Relaxed structures: Fm-3m Pd(100) on I41/amd HfSiO4(110)

11 cells of Pd(100) on 3 of HfSiO4(110), with [013] along [001]; the film is strained by +3.4% and −4.0% in the plane and +1.1% along its normal. The learned potential PET-MAD placed the film on the substrate, for up to three pairs of terminations. DFT then relaxed up to 6 Å on each side of the interface, with the rest of the substrate held and the rest of the film rigid, and the same atoms of each slab alone.

The interface (Hf24O96Pd66Si24), relaxed in r2SCAN+rVV10:
210
Lattice="3.2248 5.0152 0 -13.312 5.0152 0 0 0 43.2" pbc="T T F"
O -1.344 1.078 6.806
O -6.438 3.926 6.79
O -0.925 3.926 6.79
O -9.144 6.093 6.806
O -3.632 6.093 6.806
O -8.725 8.941 6.79
Si -1.143 2.507 7.587
Si -8.943 7.522 7.587
Si -3.43 7.522 7.587
Hf -10.558 5.014 7.848
Hf -5.045 5.014 7.848
Hf 0.467 5.013 7.848
O -2.492 2.213 8.539
O -10.292 7.228 8.539
O -4.78 7.228 8.539
O -5.32 2.814 8.557
O 0.192 2.814 8.557
O -7.608 7.83 8.557
O -9.127 4.593 9.244
O -3.614 4.593 9.244
O 1.898 4.593 9.244
O -11.995 5.442 9.233
O -6.482 5.442 9.233
O -0.97 5.442 9.233
Si -0.001 0.001 10.088
Hf -3.9 2.509 10.055
Hf 1.612 2.509 10.055
Si -7.801 5.016 10.088
Si -2.289 5.016 10.088
Hf -6.188 7.524 10.055
O -0.131 1.362 10.945
O -7.664 3.653 10.94
O -2.152 3.653 10.94
O -7.931 6.377 10.945
O -2.419 6.377 10.945
O -9.952 8.668 10.94
O -2.892 1.363 11.533
O -4.907 3.651 11.536
O 0.606 3.651 11.536
O -10.692 6.379 11.533
O -5.179 6.379 11.533
O -7.194 8.666 11.536
Hf -6.656 2.508 12.398
Hf -1.144 2.508 12.398
Si -10.556 5.015 12.398
Si -5.044 5.015 12.398
Si 0.469 5.015 12.398
Hf -8.944 7.523 12.398
O -11.86 4.574 13.255
O -6.348 4.574 13.255
O -0.835 4.574 13.255
O -9.252 5.457 13.255
O -3.74 5.457 13.255
O 1.773 5.457 13.255
O -5.204 2.066 13.858
O 0.308 2.066 13.858
O -2.596 2.949 13.858
O -7.491 7.081 13.858
O -10.396 7.965 13.858
O -4.883 7.965 13.858
Hf 0 0 14.716
Si -3.9 2.508 14.716
Si 1.612 2.508 14.716
Hf -7.8 5.015 14.716
Hf -2.288 5.015 14.716
Si -6.187 7.523 14.716
O -9.551 3.877 15.574
O -4.039 3.877 15.574
O 1.473 3.877 15.574
O -11.56 6.153 15.574
O -6.048 6.153 15.574
O -0.536 6.153 15.574
O -1.004 1.138 16.176
O -6.795 3.877 16.176
O -1.283 3.877 16.176
O -8.804 6.153 16.176
O -3.292 6.153 16.176
O -9.083 8.893 16.176
Si -6.656 2.508 17.034
Si -1.144 2.508 17.034
Hf -10.556 5.015 17.034
Hf -5.044 5.015 17.034
Hf 0.469 5.015 17.034
Si -8.944 7.523 17.034
O -2.448 2.066 17.892
O -5.352 2.949 17.892
O 0.16 2.949 17.892
O -10.248 7.081 17.892
O -4.735 7.081 17.892
O -7.639 7.965 17.892
O -9.104 4.574 18.494
O -3.591 4.574 18.494
O 1.921 4.574 18.494
O -12.008 5.457 18.494
O -6.496 5.457 18.494
O -0.983 5.457 18.494
Si 0 0 19.352
Hf -3.9 2.508 19.352
Hf 1.612 2.508 19.352
Si -7.8 5.015 19.352
Si -2.288 5.015 19.352
Hf -6.187 7.523 19.352
O -0.149 1.36 20.22
O -2.146 3.646 20.212
O -7.649 3.653 20.21
O -7.935 6.386 20.207
O -2.425 6.384 20.211
O -9.948 8.657 20.2
O -2.908 1.36 20.84
O 0.61 3.643 20.837
O -4.883 3.654 20.828
O -10.711 6.379 20.819
O -5.176 6.385 20.82
O -7.17 8.668 20.823
Hf -6.647 2.52 21.675
Hf -1.152 2.497 21.689
Si -10.557 5.017 21.684
Si -5.02 5.025 21.681
Si 0.45 5.005 21.698
Hf -8.942 7.528 21.66
O -11.885 4.55 22.502
O -6.32 4.584 22.542
O -0.857 4.553 22.548
O -9.236 5.488 22.517
O -3.724 5.477 22.545
O 1.738 5.447 22.58
O -4.84 7.989 23.129
O 0.264 2.044 23.162
O -5.231 2.1 23.167
O -2.578 2.932 23.177
O -7.514 7.162 23.172
O -10.379 7.906 23.153
Hf -7.753 5.087 23.941
Si -3.906 2.508 24.034
Hf -2.297 5.022 23.988
Si -11.694 7.407 24.017
Si -6.164 7.612 24.02
Hf -10.124 9.961 23.969
O -11.606 5.947 24.723
O -4 3.93 24.833
O -9.424 4.036 24.784
O -0.594 6.086 24.796
O -6.067 6.192 24.803
O 1.535 3.77 24.876
Pd -2.38 6.417 26.539
Pd -0.117 0.614 26.608
Pd 0.115 3.314 26.624
Pd -2.497 3.767 26.558
Pd -5.394 4.087 26.603
Pd -8.029 4.629 26.595
Pd -2.728 1.046 26.662
Pd -10.75 5.13 26.651
Pd -4.991 6.87 26.651
Pd -7.805 7.35 26.655
Pd -10.37 7.957 26.655
Pd -1.343 2.194 28.591
Pd -4.075 2.595 28.579
Pd -6.802 3.001 28.574
Pd 1.621 4.472 28.608
Pd -1.108 4.895 28.58
Pd -3.814 5.297 28.58
Pd -6.551 5.734 28.56
Pd -9.256 6.265 28.621
Pd -11.936 6.741 28.61
Pd -6.298 8.524 28.593
Pd -8.975 9.004 28.649
Pd 0.125 3.309 30.548
Pd -5.315 4.183 30.535
Pd -8.02 4.633 30.542
Pd 0.376 6.043 30.543
Pd -5.059 6.913 30.527
Pd -0.132 0.58 30.561
Pd -2.597 3.751 30.559
Pd -10.724 5.12 30.568
Pd -2.341 6.474 30.555
Pd -7.753 7.375 30.563
Pd -10.474 7.867 30.576
Pd -1.363 2.15 32.509
Pd -4.077 2.606 32.509
Pd -6.79 3.062 32.509
Pd 1.606 4.429 32.509
Pd -1.107 4.885 32.509
Pd -3.821 5.341 32.509
Pd -6.535 5.797 32.509
Pd -9.248 6.253 32.509
Pd -11.961 6.709 32.509
Pd -6.279 8.533 32.509
Pd -8.992 8.989 32.509
Pd -0.136 0.55 34.462
Pd 0.119 3.285 34.462
Pd -2.594 3.741 34.462
Pd -5.308 4.197 34.462
Pd -8.021 4.653 34.462
Pd -10.735 5.109 34.462
Pd 0.375 6.021 34.462
Pd -2.339 6.477 34.462
Pd -5.052 6.933 34.462
Pd -7.766 7.389 34.462
Pd -10.479 7.845 34.462
Pd -1.365 2.147 36.405
Pd -4.079 2.603 36.405
Pd -6.792 3.058 36.405
Pd 1.604 4.426 36.405
Pd -1.11 4.882 36.405
Pd -3.823 5.338 36.405
Pd -6.537 5.794 36.405
Pd -9.25 6.25 36.405
Pd -11.964 6.706 36.405
Pd -6.281 8.53 36.405
Pd -8.995 8.986 36.405

The strained slab of Fm-3m Pd(100) alone (Pd66), relaxed in r2SCAN+rVV10:
66
Lattice="3.2248 5.0152 0 -13.312 5.0152 0 0 0 23.04" pbc="T T F"
Pd -0.098 0.559 6.653
Pd 0.158 3.295 6.651
Pd -2.555 3.75 6.653
Pd -5.268 4.212 6.652
Pd -7.984 4.663 6.654
Pd -10.696 5.119 6.653
Pd 0.411 6.029 6.652
Pd -2.302 6.489 6.652
Pd -5.017 6.941 6.654
Pd -7.729 7.399 6.653
Pd -10.439 7.854 6.652
Pd -1.329 2.153 8.592
Pd -4.043 2.61 8.591
Pd -6.756 3.067 8.59
Pd 1.639 4.433 8.591
Pd -1.074 4.889 8.592
Pd -3.787 5.346 8.592
Pd -6.502 5.803 8.594
Pd -9.216 6.259 8.594
Pd -11.928 6.714 8.592
Pd -6.246 8.537 8.594
Pd -8.959 8.995 8.593
Pd -0.103 0.558 10.543
Pd 0.154 3.293 10.543
Pd -2.559 3.749 10.543
Pd -5.272 4.205 10.542
Pd -7.985 4.661 10.543
Pd -10.7 5.117 10.544
Pd 0.409 6.029 10.543
Pd -2.303 6.485 10.543
Pd -5.016 6.941 10.543
Pd -7.731 7.397 10.545
Pd -10.445 7.853 10.544
Pd -1.33 2.153 12.493
Pd -4.043 2.609 12.493
Pd -6.757 3.065 12.493
Pd 1.639 4.432 12.493
Pd -1.074 4.888 12.493
Pd -3.788 5.344 12.493
Pd -6.501 5.8 12.493
Pd -9.215 6.256 12.493
Pd -11.928 6.712 12.493
Pd -6.246 8.536 12.493
Pd -8.959 8.992 12.493
Pd -0.103 0.553 14.446
Pd 0.152 3.288 14.446
Pd -2.561 3.744 14.446
Pd -5.275 4.2 14.446
Pd -7.988 4.656 14.446
Pd -10.702 5.112 14.446
Pd 0.408 6.024 14.446
Pd -2.306 6.48 14.446
Pd -5.019 6.936 14.446
Pd -7.733 7.392 14.446
Pd -10.446 7.848 14.446
Pd -1.332 2.15 16.389
Pd -4.046 2.606 16.389
Pd -6.759 3.061 16.389
Pd 1.637 4.429 16.389
Pd -1.077 4.885 16.389
Pd -3.79 5.341 16.389
Pd -6.504 5.797 16.389
Pd -9.217 6.253 16.389
Pd -11.931 6.709 16.389
Pd -6.248 8.533 16.389
Pd -8.962 8.989 16.389
